Relaxed structures: amorphous Hf0.7Sc0.3O1.35N0.34 on GaN

The learned potential PET-MAD made the insulator by melting and quenching. DFT then relaxed each cell, the stacks only partly.

A periodic stack with two interfaces, and hydrogen caps where the channel is cut (Ga120H18Hf28N134O62Sc12), relaxed in r2SCAN:
374
Lattice="9.5674 5.5237 0 -9.5674 5.5237 0 0 0 45.0498" pbc="T T T"
Ga -1.618 2.734 -0.004
Ga 4.777 2.791 0.005
Ga -6.376 5.525 0.029
Ga 6.365 5.512 0.123
Ga -0.031 0.027 0.174
N 3.185 1.854 0.61
N -4.788 4.612 0.639
N -1.626 4.595 0.589
N 1.574 4.585 0.59
N -0.014 7.33 0.589
N -3.196 7.365 0.616
N 3.157 7.37 0.58
N -0.014 1.886 0.695
N -7.974 4.609 0.656
N 4.74 4.617 0.662
N 6.358 7.365 0.668
N -1.609 10.106 0.705
Ga -3.191 1.849 2.602
Ga 3.184 1.847 2.572
Ga 0.001 1.861 2.613
Ga -4.781 4.606 2.585
Ga -1.596 4.605 2.562
Ga 1.59 4.598 2.552
Ga 4.77 4.605 2.603
Ga -3.19 7.363 2.576
Ga 0.001 7.356 2.556
Ga 3.183 7.365 2.556
Ga -1.598 10.118 2.632
Ga 1.601 10.122 2.601
N 0 0 3.237
N -4.784 2.762 3.237
N -1.595 2.762 3.237
N 1.595 2.762 3.237
N 4.784 2.762 3.237
N -6.378 5.524 3.237
N -3.189 5.524 3.237
N 0 5.524 3.237
N 3.189 5.524 3.237
N 6.378 5.524 3.237
N -1.595 8.286 3.237
N 1.595 8.286 3.237
Ga 0 0 5.194
Ga -4.784 2.762 5.194
Ga -1.595 2.762 5.194
Ga 1.595 2.762 5.194
Ga 4.784 2.762 5.194
Ga -6.378 5.524 5.194
Ga -3.189 5.524 5.194
Ga 0 5.524 5.194
Ga 3.189 5.524 5.194
Ga 6.378 5.524 5.194
Ga -1.595 8.286 5.194
Ga 1.595 8.286 5.194
N -3.189 1.841 5.835
N 0 1.841 5.835
N 3.189 1.841 5.835
N -7.973 4.603 5.835
N -4.784 4.603 5.835
N -1.595 4.603 5.835
N 1.595 4.603 5.835
N 4.784 4.603 5.835
N 7.973 4.603 5.835
N -3.189 7.365 5.835
N 0 7.365 5.835
N 3.189 7.365 5.835
Ga -3.189 1.841 7.792
Ga 0 1.841 7.792
Ga 3.189 1.841 7.792
Ga -7.973 4.603 7.792
Ga -4.784 4.603 7.792
Ga -1.595 4.603 7.792
Ga 1.595 4.603 7.792
Ga 4.784 4.603 7.792
Ga 7.973 4.603 7.792
Ga -3.189 7.365 7.792
Ga 0 7.365 7.792
Ga 3.189 7.365 7.792
N 0 0 8.432
N -4.784 2.762 8.432
N -1.595 2.762 8.432
N 1.595 2.762 8.432
N 4.784 2.762 8.432
N -6.378 5.524 8.432
N -3.189 5.524 8.432
N 0 5.524 8.432
N 3.189 5.524 8.432
N 6.378 5.524 8.432
N -1.595 8.286 8.432
N 1.595 8.286 8.432
Ga 0 0 10.389
Ga -4.784 2.762 10.389
Ga -1.595 2.762 10.389
Ga 1.595 2.762 10.389
Ga 4.784 2.762 10.389
Ga -6.378 5.524 10.389
Ga -3.189 5.524 10.389
Ga 0 5.524 10.389
Ga 3.189 5.524 10.389
Ga 6.378 5.524 10.389
Ga -1.595 8.286 10.389
Ga 1.595 8.286 10.389
N -3.189 1.841 11.029
N 0 1.841 11.029
N 3.189 1.841 11.029
N -7.973 4.603 11.029
N -4.784 4.603 11.029
N -1.595 4.603 11.029
N 1.595 4.603 11.029
N 4.784 4.603 11.029
N 7.973 4.603 11.029
N -3.189 7.365 11.029
N 0 7.365 11.029
N 3.189 7.365 11.029
H -3.189 1.841 12.049
H 0 1.841 12.049
H 3.189 1.841 12.049
H -7.973 4.603 12.049
H -1.595 4.603 12.049
H 4.784 4.603 12.049
H -3.189 7.365 12.049
H 0 7.365 12.049
H 3.189 7.365 12.049
H -3.189 1.841 16.009
H 0 1.841 16.009
H 3.189 1.841 16.009
H -7.973 4.603 16.009
H -1.595 4.603 16.009
H 4.784 4.603 16.009
H -3.189 7.365 16.009
H 0 7.365 16.009
H 3.189 7.365 16.009
N -3.189 1.841 17.029
N 0 1.841 17.029
N 3.189 1.841 17.029
N -7.973 4.603 17.029
N -4.784 4.603 17.029
N -1.595 4.603 17.029
N 1.595 4.603 17.029
N 4.784 4.603 17.029
N 7.973 4.603 17.029
N -3.189 7.365 17.029
N 0 7.365 17.029
N 3.189 7.365 17.029
Ga 0 0 17.669
Ga -4.784 2.762 17.669
Ga -1.595 2.762 17.669
Ga 1.595 2.762 17.669
Ga 4.784 2.762 17.669
Ga -6.378 5.524 17.669
Ga -3.189 5.524 17.669
Ga 0 5.524 17.669
Ga 3.189 5.524 17.669
Ga 6.378 5.524 17.669
Ga -1.595 8.286 17.669
Ga 1.595 8.286 17.669
N 0 0 19.626
N -4.784 2.762 19.626
N -1.595 2.762 19.626
N 1.595 2.762 19.626
N 4.784 2.762 19.626
N -6.378 5.524 19.626
N -3.189 5.524 19.626
N 0 5.524 19.626
N 3.189 5.524 19.626
N 6.378 5.524 19.626
N -1.595 8.286 19.626
N 1.595 8.286 19.626
Ga -3.189 1.841 20.266
Ga 0 1.841 20.266
Ga 3.189 1.841 20.266
Ga -7.973 4.603 20.266
Ga -4.784 4.603 20.266
Ga -1.595 4.603 20.266
Ga 1.595 4.603 20.266
Ga 4.784 4.603 20.266
Ga 7.973 4.603 20.266
Ga -3.189 7.365 20.266
Ga 0 7.365 20.266
Ga 3.189 7.365 20.266
N -3.189 1.841 22.223
N 0 1.841 22.223
N 3.189 1.841 22.223
N -7.973 4.603 22.223
N -4.784 4.603 22.223
N -1.595 4.603 22.223
N 1.595 4.603 22.223
N 4.784 4.603 22.223
N 7.973 4.603 22.223
N -3.189 7.365 22.223
N 0 7.365 22.223
N 3.189 7.365 22.223
Ga 0 0 22.863
Ga -4.784 2.762 22.863
Ga -1.595 2.762 22.863
Ga 1.595 2.762 22.863
Ga 4.784 2.762 22.863
Ga -6.378 5.524 22.863
Ga -3.189 5.524 22.863
Ga 0 5.524 22.863
Ga 3.189 5.524 22.863
Ga 6.378 5.524 22.863
Ga -1.595 8.286 22.863
Ga 1.595 8.286 22.863
N 0 0 24.82
N -4.784 2.762 24.82
N -1.595 2.762 24.82
N 1.595 2.762 24.82
N 4.784 2.762 24.82
N -6.378 5.524 24.82
N -3.189 5.524 24.82
N 0 5.524 24.82
N 3.189 5.524 24.82
N 6.378 5.524 24.82
N -1.595 8.286 24.82
N 1.595 8.286 24.82
Ga 1.601 4.587 25.425
Ga -3.206 7.35 25.43
Ga 0.014 7.358 25.404
Ga 3.202 7.375 25.437
Ga -3.178 1.838 25.531
Ga -0.008 1.85 25.515
Ga -7.964 4.62 25.474
Ga -4.785 4.601 25.5
Ga -1.603 4.59 25.479
Ga 4.802 4.616 25.473
Ga 7.967 4.635 25.484
Ga -6.39 7.356 25.484
N 1.626 4.558 27.339
N -7.94 4.639 27.418
N -1.582 4.596 27.413
N 4.835 4.643 27.427
N -6.383 7.349 27.444
N -3.203 7.366 27.4
N 0.015 7.365 27.368
N 3.207 7.396 27.357
N -0.01 1.83 27.489
N -4.76 4.607 27.451
N 7.976 4.616 27.534
N 6.423 7.337 27.487
Ga -1.592 8.265 27.755
Ga 0.05 5.49 27.932
Ga 3.195 5.557 27.919
Ga 4.771 2.798 27.98
Ga 1.625 8.307 27.955
Ga -4.763 2.752 28.109
Ga 1.584 2.752 28.093
Ga -9.519 5.514 28.133
Ga -3.164 5.505 28.131
Ga -1.594 2.787 28.241
Ga -6.328 5.516 28.159
Ga 6.364 5.544 28.303
O 0.242 5.527 29.744
O 3.025 5.551 29.722
O 4.625 2.878 29.817
O 1.554 8.365 29.776
O 4.901 8.115 29.887
O 1.544 2.775 29.993
O -6.302 5.437 30.045
O -9.313 5.46 30.008
N -2.982 5.737 29.979
N -1.536 2.947 30.152
O 6.425 5.532 30.215
Hf 3.035 3.836 30.834
Hf -1.369 4.974 30.88
Hf -7.774 4.511 31.003
Hf 1.634 6.609 31.032
Sc -0.07 1.756 31.112
Sc -3.347 2.031 31.107
Hf -4.207 6.929 31.094
O -0.195 6.472 31.949
N -2.798 8.052 31.95
Hf 6.982 4.535 32.031
N 2.543 5.233 32.234
O 3.754 2.622 32.303
O 7.964 6.44 32.318
N 1.796 8.308 32.382
O -8.218 5.843 32.513
O -1.864 4.264 32.714
O 4.995 8.146 32.767
O 0.427 2.641 32.896
O -4.447 6.032 32.921
O 5.549 4.551 33.349
O -0.883 9.68 33.268
Hf -0.027 7.866 33.405
Sc 2.307 1.936 33.611
Sc -3.767 4.305 33.586
Sc -4.017 7.956 33.809
Hf -0.282 0.567 34.024
Sc 3.481 4.68 33.975
Hf 3.25 8.022 33.965
Hf -0.503 3.974 34.302
O -0.389 6.124 34.592
O 1.562 4.002 34.74
O -1.22 2.177 34.924
O -5.331 3.902 34.976
O 1.229 8.292 34.988
O 1.369 1.189 35.141
N 3.299 6.352 35.109
N 3.916 2.735 35.192
O -2.571 4.442 35.247
O -2.827 7.662 35.426
O 8.695 5.282 35.878
Hf 1.278 6.133 36.116
Hf -1.83 6.061 36.375
Sc 2.065 2.828 36.475
O 5.752 7.174 36.459
Sc -4.147 3.793 36.6
O -0.221 4.548 36.565
Sc 0.311 9.258 36.721
Hf -1.787 1.459 36.763
Hf -4.356 8.012 36.874
N -0.25 7.284 37.048
O -3.83 5.881 37.052
O 2.427 4.774 37.223
Hf 4.085 6.118 37.185
O 2.413 7.43 37.38
O 5.3 4.458 37.581
O 0.125 2.011 37.789
O -2.396 3.17 37.937
O 3.501 2.173 37.977
O 1.512 10.101 38.194
O -5.107 4.164 38.371
O -2.978 7.814 38.515
O -0.946 9.472 38.516
Sc -0.529 3.811 38.635
O -1.663 5.577 38.576
O 7.545 6.157 38.585
O 4.359 7.124 38.968
Hf -0.878 7.495 38.992
Hf 2.747 8.636 39.062
Hf 0.218 0.305 39.229
Sc 6.644 4.379 39.173
Hf -3.709 5.457 39.185
Hf -3.295 2.119 39.643
Hf 3.475 2.226 39.974
O 0.89 7.888 40.022
N 1.757 1.27 40.304
O 0.174 4.343 40.539
O -1.343 2.198 40.601
N -3.324 3.99 40.635
N -4.694 6.406 40.711
O 5.778 3.419 40.802
O 3.214 4.06 40.821
N 6.104 5.988 40.838
O -6.431 3.818 40.858
O -1.522 7.225 40.952
N -0.31 10.529 41.072
Sc -1.506 4.025 41.804
Hf -0.05 8.573 41.818
Hf -4.965 4.441 42.003
Hf 4.889 4.806 42.024
Hf 1.572 4.323 42.071
Hf 7.807 6.313 42.085
Hf -3.243 7.406 42.057
Hf -8.083 6.187 42.25
N 1.536 2.566 43.03
O -0.02 5.165 43.104
O 3.132 5.326 43.127
O -3.273 5.586 43.103
O -1.718 2.582 43.191
O -4.769 2.956 43.227
O 5.024 2.983 43.213
O -6.404 5.532 43.187
O -1.639 8.318 43.181
O 1.292 8.492 43.178
O 6.364 5.464 43.339
O -0.156 0.226 43.419
Ga 1.565 2.733 44.945
Ga -3.21 5.521 45.01
Ga -0.027 5.484 44.951
Ga 3.155 5.525 45.01
Ga -1.596 8.298 45.041
Ga 1.561 8.304 44.981
Ga 4.78 8.281 45.018

A periodic stack with two interfaces, and hydrogen caps where the channel is cut (Ga120H18Hf28N134O62Sc12), relaxed in r2SCAN:
374
Lattice="9.5674 5.5237 0 -9.5674 5.5237 0 0 0 44.5928" pbc="T T T"
Ga -4.855 2.815 0.037
Ga 4.702 2.798 0.044
Ga 6.303 5.533 0.118
Ga -1.651 8.299 0.357
N 1.554 10.122 0.54
N -0.088 1.858 0.638
N 3.093 1.873 0.646
N -1.659 4.602 0.621
N 1.564 4.647 0.577
N -4.853 4.666 0.64
N -0.044 7.368 0.647
N 6.313 7.396 0.648
N 4.738 4.61 0.73
N 7.942 4.621 0.679
N -3.239 7.357 0.668
N 3.165 7.363 0.667
Ga -7.972 4.605 2.542
Ga -0.011 1.849 2.573
Ga 3.168 1.842 2.579
Ga -3.194 1.856 2.594
Ga -4.799 4.614 2.584
Ga -1.604 4.597 2.576
Ga 1.599 4.605 2.553
Ga 4.771 4.604 2.631
Ga 7.976 4.627 2.643
Ga -3.213 7.351 2.636
Ga 0.015 7.354 2.623
Ga 3.192 7.359 2.595
N 0 0 3.237
N -4.784 2.762 3.237
N -1.595 2.762 3.237
N 1.595 2.762 3.237
N 4.784 2.762 3.237
N -6.378 5.524 3.237
N -3.189 5.524 3.237
N 0 5.524 3.237
N 3.189 5.524 3.237
N 6.378 5.524 3.237
N -1.595 8.286 3.237
N 1.595 8.286 3.237
Ga 0 0 5.194
Ga -4.784 2.762 5.194
Ga -1.595 2.762 5.194
Ga 1.595 2.762 5.194
Ga 4.784 2.762 5.194
Ga -6.378 5.524 5.194
Ga -3.189 5.524 5.194
Ga 0 5.524 5.194
Ga 3.189 5.524 5.194
Ga 6.378 5.524 5.194
Ga -1.595 8.286 5.194
Ga 1.595 8.286 5.194
N -3.189 1.841 5.834
N 0 1.841 5.834
N 3.189 1.841 5.834
N -7.973 4.603 5.834
N -4.784 4.603 5.834
N -1.595 4.603 5.834
N 1.595 4.603 5.834
N 4.784 4.603 5.834
N 7.973 4.603 5.834
N -3.189 7.365 5.834
N 0 7.365 5.834
N 3.189 7.365 5.834
Ga -3.189 1.841 7.791
Ga 0 1.841 7.791
Ga 3.189 1.841 7.791
Ga -7.973 4.603 7.791
Ga -4.784 4.603 7.791
Ga -1.595 4.603 7.791
Ga 1.595 4.603 7.791
Ga 4.784 4.603 7.791
Ga 7.973 4.603 7.791
Ga -3.189 7.365 7.791
Ga 0 7.365 7.791
Ga 3.189 7.365 7.791
N 0 0 8.432
N -4.784 2.762 8.432
N -1.595 2.762 8.432
N 1.595 2.762 8.432
N 4.784 2.762 8.432
N -6.378 5.524 8.432
N -3.189 5.524 8.432
N 0 5.524 8.432
N 3.189 5.524 8.432
N 6.378 5.524 8.432
N -1.595 8.286 8.432
N 1.595 8.286 8.432
Ga 0 0 10.389
Ga -4.784 2.762 10.389
Ga -1.595 2.762 10.389
Ga 1.595 2.762 10.389
Ga 4.784 2.762 10.389
Ga -6.378 5.524 10.389
Ga -3.189 5.524 10.389
Ga 0 5.524 10.389
Ga 3.189 5.524 10.389
Ga 6.378 5.524 10.389
Ga -1.595 8.286 10.389
Ga 1.595 8.286 10.389
N -3.189 1.841 11.029
N 0 1.841 11.029
N 3.189 1.841 11.029
N -7.973 4.603 11.029
N -4.784 4.603 11.029
N -1.595 4.603 11.029
N 1.595 4.603 11.029
N 4.784 4.603 11.029
N 7.973 4.603 11.029
N -3.189 7.365 11.029
N 0 7.365 11.029
N 3.189 7.365 11.029
H -3.189 1.841 12.049
H 0 1.841 12.049
H 3.189 1.841 12.049
H -7.973 4.603 12.049
H -1.595 4.603 12.049
H 4.784 4.603 12.049
H -3.189 7.365 12.049
H 0 7.365 12.049
H 3.189 7.365 12.049
H -3.189 1.841 16.009
H 0 1.841 16.009
H 3.189 1.841 16.009
H -7.973 4.603 16.009
H -1.595 4.603 16.009
H 4.784 4.603 16.009
H -3.189 7.365 16.009
H 0 7.365 16.009
H 3.189 7.365 16.009
N -3.189 1.841 17.029
N 0 1.841 17.029
N 3.189 1.841 17.029
N -7.973 4.603 17.029
N -4.784 4.603 17.029
N -1.595 4.603 17.029
N 1.595 4.603 17.029
N 4.784 4.603 17.029
N 7.973 4.603 17.029
N -3.189 7.365 17.029
N 0 7.365 17.029
N 3.189 7.365 17.029
Ga 0 0 17.669
Ga -4.784 2.762 17.669
Ga -1.595 2.762 17.669
Ga 1.595 2.762 17.669
Ga 4.784 2.762 17.669
Ga -6.378 5.524 17.669
Ga -3.189 5.524 17.669
Ga 0 5.524 17.669
Ga 3.189 5.524 17.669
Ga 6.378 5.524 17.669
Ga -1.595 8.286 17.669
Ga 1.595 8.286 17.669
N 0 0 19.626
N -4.784 2.762 19.626
N -1.595 2.762 19.626
N 1.595 2.762 19.626
N 4.784 2.762 19.626
N -6.378 5.524 19.626
N -3.189 5.524 19.626
N 0 5.524 19.626
N 3.189 5.524 19.626
N 6.378 5.524 19.626
N -1.595 8.286 19.626
N 1.595 8.286 19.626
Ga -3.189 1.841 20.266
Ga 0 1.841 20.266
Ga 3.189 1.841 20.266
Ga -7.973 4.603 20.266
Ga -4.784 4.603 20.266
Ga -1.595 4.603 20.266
Ga 1.595 4.603 20.266
Ga 4.784 4.603 20.266
Ga 7.973 4.603 20.266
Ga -3.189 7.365 20.266
Ga 0 7.365 20.266
Ga 3.189 7.365 20.266
N -3.189 1.841 22.223
N 0 1.841 22.223
N 3.189 1.841 22.223
N -7.973 4.603 22.223
N -4.784 4.603 22.223
N -1.595 4.603 22.223
N 1.595 4.603 22.223
N 4.784 4.603 22.223
N 7.973 4.603 22.223
N -3.189 7.365 22.223
N 0 7.365 22.223
N 3.189 7.365 22.223
Ga 0 0 22.863
Ga -4.784 2.762 22.863
Ga -1.595 2.762 22.863
Ga 1.595 2.762 22.863
Ga 4.784 2.762 22.863
Ga -6.378 5.524 22.863
Ga -3.189 5.524 22.863
Ga 0 5.524 22.863
Ga 3.189 5.524 22.863
Ga 6.378 5.524 22.863
Ga -1.595 8.286 22.863
Ga 1.595 8.286 22.863
N 0 0 24.82
N -4.784 2.762 24.82
N -1.595 2.762 24.82
N 1.595 2.762 24.82
N 4.784 2.762 24.82
N -6.378 5.524 24.82
N -3.189 5.524 24.82
N 0 5.524 24.82
N 3.189 5.524 24.82
N 6.378 5.524 24.82
N -1.595 8.286 24.82
N 1.595 8.286 24.82
Ga 0.007 1.834 25.45
Ga -7.956 4.601 25.473
Ga -4.772 4.599 25.48
Ga -1.581 4.607 25.451
Ga 1.604 4.611 25.457
Ga 4.781 4.603 25.489
Ga -6.37 7.36 25.466
Ga -3.176 7.377 25.491
Ga 0.003 7.365 25.466
Ga 3.198 7.353 25.479
Ga 6.371 7.36 25.451
Ga -1.593 10.119 25.481
N 0.043 1.804 27.399
N -7.882 4.584 27.435
N -4.694 4.59 27.44
N -1.512 4.597 27.389
N 1.644 4.6 27.382
N 4.819 4.581 27.429
N -6.339 7.338 27.41
N 3.244 7.323 27.421
N 6.389 7.348 27.379
N 0.055 7.354 27.397
N -1.548 10.106 27.44
N -3.108 7.386 27.457
Ga -1.576 2.749 27.942
Ga 1.637 2.772 27.961
Ga -3.076 5.531 28.022
Ga 6.418 5.514 28.05
Ga 1.658 8.243 28.01
Ga 0.064 10.998 28.018
Ga -6.279 5.509 28.097
Ga 0.082 5.52 28.052
Ga -4.743 8.26 28.068
Ga 4.816 8.262 28.067
Ga 3.22 5.474 28.165
Ga -1.487 8.284 28.155
O -1.643 2.554 29.754
O 1.523 2.809 29.825
O 4.668 2.731 29.904
O -5.927 5.641 29.929
O 0.202 5.596 29.894
O 6.338 5.574 29.89
O -2.779 5.656 29.856
O 1.826 8.248 29.871
O 0.197 10.924 29.89
O 4.778 8.232 29.951
O -1.014 8.25 29.972
N 3.148 5.402 30.052
Sc -0.115 1.727 30.682
Sc 4.928 4.495 30.905
Sc -3.114 1.801 30.969
Sc 3.051 1.871 31.008
Hf 3.263 7.199 31.054
Hf 0.615 9.276 31.124
Hf -4.273 5.25 31.167
Hf -1.249 6.515 31.207
Hf 1.333 4.534 31.311
O -3.534 3.653 32.116
O 4.899 6.401 32.103
O -3.068 6.687 32.136
O 1.254 2.482 32.209
O 3.736 3.415 32.198
N -0.562 4.747 32.178
N -1.396 1.602 32.316
O 2.526 8.722 32.299
O -8.443 5.269 32.445
O 1.992 6.116 32.356
N -5.571 6.199 32.551
N -0.366 8.069 32.567
O 6.274 3.994 32.826
Hf -1.824 3.564 33.195
Hf -4.476 7.85 33.269
Hf 0.24 1.278 33.584
Hf -6.663 4.746 33.605
Sc 1.314 7.297 33.897
Sc 5.21 5.781 34.036
Hf -1.598 8.981 33.972
O -0.554 10.657 34.625
O -1.927 4.831 34.716
O -4.878 4.492 34.819
O 3.464 6.398 34.826
O -2.943 7.566 34.84
N -0.855 2.39 34.938
O -7.59 6.137 34.947
O 4.295 3.23 34.979
N 2.293 8.81 35.022
O 5.909 7.328 35.112
O 6.585 4.75 35.405
O 0.757 5.988 35.445
O -0.346 8.267 35.439
O 1.709 3.624 35.537
Sc -0.231 4.084 35.88
Hf -3.416 5.453 35.909
Hf 7.659 6.483 36.008
Hf 2.877 2.089 36.118
Hf 4.122 8.375 36.065
Hf 0.851 9.793 36.153
Hf 2.574 5.356 36.295
Hf -3.792 8.646 36.517
N -4.82 6.795 36.799
Sc -0.346 6.896 37.009
O -1.551 5.206 37.147
O -0.187 0.284 37.15
N -4.02 4.149 37.413
O 4.079 6.683 37.408
O 3.354 3.831 37.497
N -6.78 3.959 37.578
O -2.285 7.7 37.623
O -7.218 6.726 37.8
N -2.497 1.653 37.878
O -0.096 3.179 37.917
O 1.391 5.752 37.9
O 0.155 8.696 37.854
O 6.07 4.379 38.096
Hf -2.123 3.611 38.345
Hf -5.502 5.394 38.265
Hf 0.553 1.341 38.732
Hf 5.508 6.249 38.769
Hf 1.578 9.028 39.15
Hf 2.268 4.348 39.23
Hf -2.367 8.681 39.38
O 1.933 2.572 40.041
N -8.258 5.279 39.953
O 3.916 5.097 40.116
O -4.8 5.102 40.248
O -1.983 4.174 40.268
O 2.14 7.502 40.327
O -3.95 7.995 40.337
O 6.848 4.92 40.434
O -0.774 7.974 40.433
O -0.481 1.806 40.547
O 0.836 5.09 40.51
N 5.502 7.45 40.541
Hf -3.591 3.68 41.413
Hf 0.476 6.832 41.416
Sc -0.245 3.692 41.514
Sc 1.309 0.979 41.612
Sc 7.683 6.364 41.629
Sc 3.638 7.196 41.617
Hf 5.129 4.404 41.668
Hf -4.785 6.644 41.707
O -6.497 5.966 42.648
O -0.246 0.157 42.722
O -1.993 2.828 42.657
O -3.506 5.528 42.714
O -0.383 5.539 42.747
O 3.654 5.53 42.745
O 1.079 2.794 42.752
N 4.834 2.805 42.814
O -5.026 3.049 42.811
O 1.627 7.696 42.822
O 6.38 5.429 42.9
Ga -1.68 2.768 44.538
Ga 1.502 2.792 44.53
Ga -6.434 5.587 44.505
Ga 9.505 5.551 44.542
Ga -3.241 5.529 44.579
Ga -0.068 5.523 44.558
Ga 3.203 5.535 44.558
Ga 1.584 8.246 44.562
